Relaxed structures from a DFT study of these cases:
- cleavage on the (0001) plane of Si3N4 (P63/m); β-Si3N4-type structure
- the (0001) surface of Si3N4 (P63/m); β-Si3N4-type structure, cut between atomic planes 1.45 Å apart, with Si and N outermost on both sides

They can include metastable forms, forms that only their symmetry keeps from distorting, and reference structures, such as a clean host or a free molecule. Many lattices were held, and may come from another functional. Learned potentials proposed many of the starting structures, and made any amorphous part.

A slab (48 N and 36 Si atoms), relaxed in r2SCAN with the first 28 atoms held:
84
Lattice="7.6034 0 0 3.8017 6.5847 0 0 0 31.4" pbc="T T F"
N 2.393 0.206 13.511
N 6.229 1.969 13.511
Si 7.813 2.674 13.511
N 2.784 4.41 13.511
N 7.603 4.39 13.511
Si 6.012 5.066 13.511
Si 8.985 5.43 13.511
Si 2.42 1.155 14.963
Si 5.393 1.519 14.963
N 3.802 2.195 14.963
N 8.621 2.175 14.963
Si 3.592 3.911 14.963
N 5.176 4.616 14.963
N 9.013 6.379 14.963
N 2.393 0.206 16.416
N 6.229 1.969 16.416
Si 7.813 2.674 16.416
N 2.784 4.41 16.416
N 7.603 4.39 16.416
Si 6.012 5.066 16.416
Si 8.985 5.43 16.416
Si 2.42 1.155 17.868
Si 5.393 1.519 17.868
N 3.802 2.195 17.868
N 8.621 2.175 17.868
Si 3.592 3.911 17.868
N 5.176 4.616 17.868
N 9.013 6.379 17.868
N 8.025 4.023 7.228
Si 0.172 0.07 7.506
Si 7.972 2.408 7.627
N 3.102 5.082 7.694
N 6.539 1.39 7.794
Si 9.009 5.126 7.864
N 5.408 6.182 8.354
N 3.819 2.214 8.867
Si 3.742 4.043 9.013
Si 5.373 1.401 9.054
N 5.279 4.871 9.147
N 8.724 6.278 9.125
Si 2.384 1.061 9.194
N 8.731 2.231 9.229
N 6.19 1.913 10.545
N 2.837 4.442 10.523
Si 7.796 2.626 10.6
N 7.612 4.333 10.638
Si 6.08 5.108 10.645
Si 8.971 5.38 10.617
N 2.506 0.23 10.698
Si 5.39 1.513 12.042
N 3.81 2.225 12.039
Si 3.603 3.94 12.026
N 9.023 6.365 12.049
Si 2.433 1.187 12.094
N 8.603 2.155 12.068
N 5.192 4.622 12.056
N 2.401 0.211 19.315
N 6.22 1.973 19.315
Si 7.809 2.674 19.332
N 2.784 4.4 19.315
N 7.604 4.39 19.324
Si 6.015 5.069 19.331
Si 8.986 5.426 19.331
Si 2.393 1.172 20.746
Si 5.392 1.485 20.746
Si 3.621 3.926 20.745
N 3.802 2.195 20.797
N 8.575 2.157 20.794
N 5.185 4.665 20.793
N 9.051 6.346 20.794
N 2.474 0.24 22.22
N 6.158 2.02 22.22
N 2.774 4.322 22.22
Si 7.785 2.672 22.317
N 7.603 4.388 22.275
Si 6.026 5.09 22.316
Si 8.998 5.404 22.316
Si 5.237 1.326 23.464
Si 2.333 1.383 23.466
Si 3.835 3.871 23.464
N 8.575 2.181 23.718
N 5.207 4.65 23.717
N 9.026 6.333 23.717
N 3.801 2.194 23.932

A slab (48 N and 36 Si atoms), relaxed in r2SCAN with the first 28 atoms held:
84
Lattice="7.6034 0 0 3.8017 6.5847 0 0 0 28.5" pbc="T T F"
N 2.393 0.206 12.059
N 6.229 1.969 12.059
Si 7.813 2.674 12.059
N 2.784 4.41 12.059
N 7.603 4.39 12.059
Si 6.012 5.066 12.059
Si 8.985 5.43 12.059
Si 2.42 1.155 13.511
Si 5.393 1.519 13.511
N 3.802 2.195 13.511
N 8.621 2.175 13.511
Si 3.592 3.911 13.511
N 5.176 4.616 13.511
N 9.013 6.379 13.511
N 2.393 0.206 14.963
N 6.229 1.969 14.963
Si 7.813 2.674 14.963
N 2.784 4.41 14.963
N 7.603 4.39 14.963
Si 6.012 5.066 14.963
Si 8.985 5.43 14.963
Si 2.42 1.155 16.416
Si 5.393 1.519 16.416
N 3.802 2.195 16.416
N 8.621 2.175 16.416
Si 3.592 3.911 16.416
N 5.176 4.616 16.416
N 9.013 6.379 16.416
N 8.012 4.011 5.784
Si 0.167 0.054 6.052
Si 7.966 2.395 6.176
N 3.095 5.067 6.242
N 6.534 1.375 6.34
Si 9.001 5.112 6.416
N 5.402 6.169 6.903
N 3.815 2.202 7.416
Si 5.369 1.39 7.602
Si 3.736 4.031 7.564
Si 2.378 1.049 7.741
N 5.272 4.86 7.699
N 8.719 6.269 7.675
N 8.728 2.221 7.777
N 6.188 1.907 9.091
Si 7.794 2.619 9.147
N 2.833 4.434 9.073
N 2.501 0.223 9.246
N 7.609 4.326 9.188
Si 6.077 5.1 9.194
Si 8.968 5.374 9.168
Si 2.432 1.184 10.641
Si 5.389 1.511 10.589
N 3.809 2.222 10.588
N 8.602 2.152 10.616
Si 3.601 3.937 10.575
N 5.19 4.618 10.606
N 9.022 6.364 10.597
N 2.401 0.213 17.863
N 6.22 1.975 17.862
Si 7.809 2.676 17.878
N 2.784 4.401 17.862
N 7.603 4.391 17.87
Si 6.015 5.071 17.879
Si 8.986 5.427 17.879
Si 2.393 1.175 19.293
Si 5.391 1.488 19.293
N 3.802 2.198 19.344
N 8.575 2.16 19.34
Si 3.621 3.929 19.293
N 5.185 4.667 19.341
N 9.051 6.35 19.34
N 2.473 0.244 20.767
N 6.159 2.026 20.766
N 2.774 4.326 20.767
N 7.604 4.394 20.82
Si 7.785 2.678 20.863
Si 6.026 5.094 20.864
Si 8.999 5.409 20.864
Si 5.239 1.332 22.012
Si 2.333 1.39 22.01
Si 3.835 3.877 22.012
N 8.576 2.19 22.263
N 5.208 4.654 22.264
N 9.028 6.339 22.264
N 3.802 2.199 22.48

A slab (48 N and 36 Si atoms), relaxed in r2SCAN with the first 28 atoms held:
84
Lattice="7.6034 0 0 3.8017 6.5847 0 0 0 28.5" pbc="T T F"
N 2.393 0.206 12.059
N 6.229 1.969 12.059
Si 7.813 2.674 12.059
N 2.784 4.41 12.059
N 7.603 4.39 12.059
Si 6.012 5.066 12.059
Si 8.985 5.43 12.059
Si 2.42 1.155 13.511
Si 5.393 1.519 13.511
N 3.802 2.195 13.511
N 8.621 2.175 13.511
Si 3.592 3.911 13.511
N 5.176 4.616 13.511
N 9.013 6.379 13.511
N 2.393 0.206 14.963
N 6.229 1.969 14.963
Si 7.813 2.674 14.963
N 2.784 4.41 14.963
N 7.603 4.39 14.963
Si 6.012 5.066 14.963
Si 8.985 5.43 14.963
Si 2.42 1.155 16.416
Si 5.393 1.519 16.416
N 3.802 2.195 16.416
N 8.621 2.175 16.416
Si 3.592 3.911 16.416
N 5.176 4.616 16.416
N 9.013 6.379 16.416
N 7.603 4.39 5.995
N 2.379 0.251 6.211
N 6.196 1.935 6.211
N 2.83 4.399 6.211
Si 7.569 2.713 6.464
Si 9.073 5.199 6.464
Si 6.168 5.258 6.464
Si 2.407 1.179 7.612
Si 5.379 1.494 7.612
Si 3.62 3.911 7.612
N 3.802 2.195 7.654
N 8.632 2.262 7.707
N 5.246 4.564 7.707
N 8.932 6.344 7.707
N 2.355 0.238 9.134
N 6.22 1.921 9.134
N 2.83 4.426 9.134
N 7.603 4.39 9.13
Si 7.784 2.658 9.181
Si 6.014 5.099 9.181
Si 9.013 5.412 9.181
Si 2.419 1.159 10.596
Si 5.39 1.515 10.596
N 3.802 2.195 10.604
N 8.621 2.186 10.612
Si 3.596 3.91 10.596
N 5.186 4.611 10.612
N 9.004 6.373 10.612
N 2.402 0.212 17.863
N 6.219 1.974 17.863
Si 7.809 2.674 17.879
N 2.784 4.399 17.863
N 7.603 4.39 17.871
Si 6.015 5.07 17.879
Si 8.986 5.425 17.879
Si 2.392 1.173 19.293
Si 5.392 1.485 19.293
N 3.802 2.195 19.345
N 8.575 2.158 19.34
Si 3.621 3.927 19.293
N 5.185 4.664 19.34
N 9.05 6.347 19.34
N 2.473 0.24 20.767
N 6.159 2.021 20.767
N 2.774 4.323 20.767
N 7.603 4.39 20.82
Si 7.785 2.674 20.863
Si 6.026 5.09 20.863
Si 8.999 5.405 20.863
Si 5.237 1.327 22.011
Si 2.332 1.386 22.011
Si 3.836 3.872 22.011
N 8.576 2.186 22.264
N 5.209 4.65 22.264
N 9.026 6.334 22.264
N 3.802 2.195 22.48

A slab (48 N and 36 Si atoms), relaxed in r2SCAN with the first 28 atoms held:
84
Lattice="7.6034 0 0 3.8017 6.5847 0 0 0 31.4" pbc="T T F"
N 2.393 0.206 13.511
N 6.229 1.969 13.511
Si 7.813 2.674 13.511
N 2.784 4.41 13.511
N 7.603 4.39 13.511
Si 6.012 5.066 13.511
Si 8.985 5.43 13.511
Si 2.42 1.155 14.963
Si 5.393 1.519 14.963
N 3.802 2.195 14.963
N 8.621 2.175 14.963
Si 3.592 3.911 14.963
N 5.176 4.616 14.963
N 9.013 6.379 14.963
N 2.393 0.206 16.416
N 6.229 1.969 16.416
Si 7.813 2.674 16.416
N 2.784 4.41 16.416
N 7.603 4.39 16.416
Si 6.012 5.066 16.416
Si 8.985 5.43 16.416
Si 2.42 1.155 17.868
Si 5.393 1.519 17.868
N 3.802 2.195 17.868
N 8.621 2.175 17.868
Si 3.592 3.911 17.868
N 5.176 4.616 17.868
N 9.013 6.379 17.868
Si 3.813 2.849 6.525
N 7.355 4.133 7.232
N 2.76 3.85 7.631
N 2.334 0.2 7.704
N 4.7 2.126 7.854
Si 6.296 5.181 7.894
Si 8.701 3.637 7.966
Si 2.291 1.105 9.08
N 8.662 2.35 9.14
N 9.148 6.234 9.144
Si 5.387 1.268 9.198
N 3.822 2.12 9.181
Si 3.642 3.898 9.171
N 5.191 4.626 9.156
N 2.298 0.247 10.607
N 6.234 1.945 10.573
Si 7.78 2.702 10.587
N 2.813 4.348 10.62
N 7.59 4.426 10.554
Si 5.99 5.104 10.624
Si 9.045 5.423 10.582
N 3.81 2.172 12.04
N 8.606 2.207 12.05
Si 2.394 1.172 12.057
Si 5.404 1.491 12.051
Si 3.604 3.888 12.074
N 5.182 4.605 12.069
N 9.033 6.357 12.063
N 2.373 0.228 19.316
N 6.223 1.98 19.31
Si 7.801 2.697 19.305
N 2.799 4.377 19.329
N 7.595 4.413 19.339
Si 6.001 5.094 19.328
Si 9.011 5.413 19.322
Si 2.36 1.161 20.797
Si 5.416 1.481 20.754
N 3.815 2.158 20.825
N 8.592 2.236 20.759
Si 3.625 3.882 20.792
N 5.171 4.64 20.806
N 9.107 6.338 20.772
N 2.257 0.351 22.235
N 6.214 1.959 22.223
Si 7.763 2.686 22.208
N 2.744 4.235 22.239
N 7.583 4.464 22.198
Si 6.018 5.317 22.181
Si 9.115 5.48 22.299
Si 2.705 2.947 23.413
Si 5.109 1.403 23.485
N 6.705 4.459 23.525
N 8.645 2.735 23.748
N 9.071 6.384 23.675
N 4.05 2.452 24.147
Si 7.592 3.735 24.854

A slab (48 N and 36 Si atoms), relaxed in r2SCAN with the first 28 atoms held:
84
Lattice="7.6034 0 0 3.8017 6.5847 0 0 0 28.5" pbc="T T F"
N 2.392 0.206 12.059
N 6.229 1.969 12.059
Si 7.813 2.674 12.059
N 2.783 4.41 12.059
N 7.603 4.39 12.059
Si 6.012 5.066 12.059
Si 8.984 5.43 12.059
Si 2.42 1.155 13.511
Si 5.393 1.519 13.511
N 3.801 2.195 13.511
N 8.621 2.175 13.511
Si 3.592 3.911 13.511
N 5.176 4.616 13.511
N 9.012 6.379 13.511
N 2.392 0.206 14.963
N 6.229 1.969 14.963
Si 7.813 2.674 14.963
N 2.783 4.41 14.963
N 7.603 4.39 14.963
Si 6.012 5.066 14.963
Si 8.984 5.43 14.963
Si 2.42 1.155 16.416
Si 5.393 1.519 16.416
N 3.801 2.195 16.416
N 8.621 2.175 16.416
Si 3.592 3.911 16.416
N 5.176 4.616 16.416
N 9.012 6.379 16.416
N 6.779 4.265 5.762
N 3.52 4.74 6.222
N 6.432 1.455 6.272
Si 7.342 2.881 6.395
Si 5.376 4.951 6.376
N 1.28 0.082 6.522
Si 10.842 6.408 6.643
N 3.668 2.004 7.451
Si 2.108 1.153 7.597
N 8.566 2.513 7.612
Si 5.319 1.419 7.67
Si 3.579 3.757 7.696
N 9.406 6.311 7.742
N 5.209 4.25 7.958
N 2.237 0.237 9.105
N 6.21 1.976 9.135
Si 9.075 5.384 9.137
Si 7.76 2.774 9.162
N 2.767 4.257 9.158
N 7.601 4.49 9.16
Si 5.987 5.068 9.207
Si 2.387 1.156 10.583
Si 5.412 1.492 10.597
N 3.807 2.15 10.577
N 8.601 2.204 10.585
Si 3.601 3.869 10.618
N 9.061 6.353 10.591
N 5.164 4.612 10.653
N 6.24 1.974 17.821
N 2.344 0.232 17.884
Si 7.804 2.716 17.856
N 2.804 4.381 17.89
N 7.597 4.435 17.898
Si 5.992 5.093 17.878
Si 9.018 5.43 17.892
Si 2.33 1.201 19.338
Si 5.417 1.518 19.268
N 3.804 2.096 19.315
N 8.638 2.328 19.316
Si 3.645 3.812 19.313
N 5.195 4.61 19.34
N 9.167 6.349 19.369
N 6.196 2.335 20.517
N 1.999 0.275 20.733
Si 7.826 2.828 20.779
Si 6.085 5.166 20.805
N 2.838 4.073 20.863
Si 9.297 5.432 20.878
N 7.737 4.581 21.024
Si 0.563 0.177 21.832
N 10.125 6.504 21.953
Si 6.029 1.635 22.099
Si 4.063 3.704 22.08
N 4.973 5.13 22.203
N 7.885 1.846 22.253
N 4.625 2.321 22.713

A slab (48 N and 36 Si atoms), relaxed in r2SCAN with the first 28 atoms held:
84
Lattice="7.6034 0 0 3.8017 6.5847 0 0 0 28.5" pbc="T T F"
N 2.393 0.206 12.059
N 6.229 1.969 12.059
Si 7.813 2.674 12.059
N 2.784 4.41 12.059
N 7.603 4.39 12.059
Si 6.012 5.066 12.059
Si 8.985 5.43 12.059
Si 2.42 1.155 13.511
Si 5.393 1.519 13.511
N 3.802 2.195 13.511
N 8.621 2.175 13.511
Si 3.592 3.911 13.511
N 5.176 4.616 13.511
N 9.013 6.379 13.511
N 2.393 0.206 14.963
N 6.229 1.969 14.963
Si 7.813 2.674 14.963
N 2.784 4.41 14.963
N 7.603 4.39 14.963
Si 6.012 5.066 14.963
Si 8.985 5.43 14.963
Si 2.42 1.155 16.416
Si 5.393 1.519 16.416
N 3.802 2.195 16.416
N 8.621 2.175 16.416
Si 3.592 3.911 16.416
N 5.176 4.616 16.416
N 9.013 6.379 16.416
N 8.122 3.741 5.762
N 1.735 0.681 6.222
N 3.125 4.845 6.272
Si 8.228 2.183 6.376
Si 9.038 4.921 6.394
N 6.89 1.07 6.523
Si 4.234 6.187 6.644
N 4.032 2.176 7.453
Si 5.548 1.251 7.597
N 8.746 6.164 7.613
Si 2.557 1.223 7.696
Si 3.712 3.899 7.669
N 5.036 4.991 7.742
N 8.92 2.389 7.958
N 6.279 1.822 9.105
N 2.786 4.392 9.136
Si 6.006 5.168 9.136
N 2.531 0.269 9.157
Si 7.824 2.653 9.207
N 7.517 4.339 9.161
Si 8.923 5.335 9.162
Si 2.452 1.183 10.618
Si 5.409 1.49 10.583
N 3.837 2.222 10.577
Si 3.605 3.942 10.597
N 5.175 4.67 10.59
N 8.997 6.347 10.586
N 8.63 2.167 10.653
N 2.391 0.194 17.822
N 6.193 1.966 17.89
Si 7.796 2.644 17.891
N 2.83 4.439 17.883
N 7.645 4.372 17.897
Si 6.053 5.053 17.856
Si 9.017 5.433 17.878
Si 2.408 1.135 19.268
Si 5.28 1.523 19.313
N 3.715 2.244 19.314
Si 3.676 3.967 19.338
N 5.3 4.525 19.316
N 8.998 6.366 19.339
N 8.518 2.057 19.369
N 2.727 0.052 20.516
N 3.039 4.717 20.733
Si 6.139 4.979 20.777
Si 9.035 5.318 20.805
N 5.91 2.091 20.863
Si 7.659 2.403 20.877
N 7.702 4.18 21.022
Si 3.673 6.01 21.83
N 8.174 1.151 21.952
Si 2.203 0.548 22.098
Si 4.979 1.216 22.08
N 9.559 6.299 22.203
N 5.258 5.42 22.251
N 3.499 1.418 22.713
